Relaxed structures from a DFT study of Sb on W's site in free-standing monolayer 2H-WS2

They can include metastable forms and reference structures, such as a clean host or a free molecule. Learned potentials proposed many of the starting structures, and made any amorphous part.

A slab (S72SbW35, charge -2, net moment 1 μB), relaxed in rev-vdW-DF2:
108
Lattice="19.0394 0 0 -9.5197 16.4886 0 0 0 19" pbc="T T F"
S 3.171 1.831 7.943
S 6.353 1.83 7.926
S 9.52 1.832 7.925
S 12.688 1.83 7.928
S 15.869 1.83 7.946
S 0 2.04 7.883
S 4.762 4.586 7.926
S 7.934 4.58 7.925
S 11.106 4.58 7.926
S 14.279 4.586 7.928
S -1.598 4.654 7.911
S 1.598 4.654 7.911
S -3.174 7.349 7.919
S 3.174 7.349 7.918
S 6.347 7.329 7.924
S 9.52 7.328 7.925
S 12.693 7.328 7.925
S 0 7.361 7.919
S -4.742 10.065 7.919
S -1.579 10.08 7.918
S 1.58 10.08 7.918
S 4.743 10.066 7.919
S 7.929 10.072 7.927
S 11.111 10.072 7.927
S -6.288 12.777 7.911
S -3.145 12.808 7.919
S 0 12.817 7.918
S 3.145 12.808 7.919
S 6.289 12.778 7.912
S 9.52 12.827 7.945
S -7.751 15.467 7.881
S -4.69 15.545 7.911
S 4.69 15.545 7.912
S 7.753 15.469 7.884
S -1.568 15.563 7.919
S 1.569 15.563 7.919
Sb 0.004 -0.002 9.501
W 4.763 2.75 9.499
W 7.936 2.748 9.499
W 11.104 2.748 9.499
W 14.277 2.75 9.5
W -1.619 2.857 9.5
W 1.619 2.855 9.499
W -3.177 5.535 9.5
W 0 5.546 9.499
W 3.177 5.534 9.499
W 6.348 5.499 9.498
W 9.52 5.496 9.499
W 12.692 5.498 9.499
W -4.755 8.247 9.499
W 4.756 8.247 9.499
W 7.932 8.242 9.499
W 11.108 8.242 9.499
W -1.587 8.262 9.499
W 1.588 8.262 9.499
W -6.315 10.97 9.499
W -3.158 10.983 9.499
W 0 10.992 9.499
W 3.158 10.983 9.499
W 6.316 10.97 9.5
W 9.52 10.989 9.5
W -7.856 13.658 9.5
W -4.717 13.716 9.499
W -1.57 13.732 9.499
W 1.571 13.732 9.5
W 4.717 13.716 9.5
W 7.857 13.659 9.501
W -6.236 16.463 9.499
W -3.138 16.473 9.499
W 0 16.484 9.499
W 3.138 16.473 9.5
W 6.237 16.462 9.501
S 3.172 1.831 11.055
S 6.353 1.83 11.071
S 9.52 1.832 11.073
S 12.687 1.83 11.072
S 15.869 1.831 11.055
S 0 2.041 11.117
S 4.762 4.586 11.071
S 7.934 4.58 11.072
S 11.106 4.58 11.073
S 14.278 4.586 11.072
S -1.598 4.655 11.088
S 1.599 4.654 11.087
S -3.174 7.349 11.08
S 3.174 7.349 11.079
S 6.346 7.328 11.073
S 9.52 7.328 11.073
S 12.693 7.328 11.074
S 0.001 7.361 11.08
S -4.742 10.065 11.08
S -1.579 10.08 11.081
S 1.58 10.08 11.081
S 4.743 10.065 11.08
S 7.929 10.072 11.072
S 11.111 10.072 11.072
S -6.287 12.777 11.088
S -3.145 12.808 11.08
S 0 12.817 11.081
S 3.145 12.808 11.08
S 6.288 12.777 11.088
S 9.52 12.826 11.056
S -7.75 15.467 11.119
S -4.689 15.545 11.087
S 4.69 15.545 11.089
S 7.753 15.469 11.118
S -1.568 15.563 11.079
S 1.568 15.563 11.08
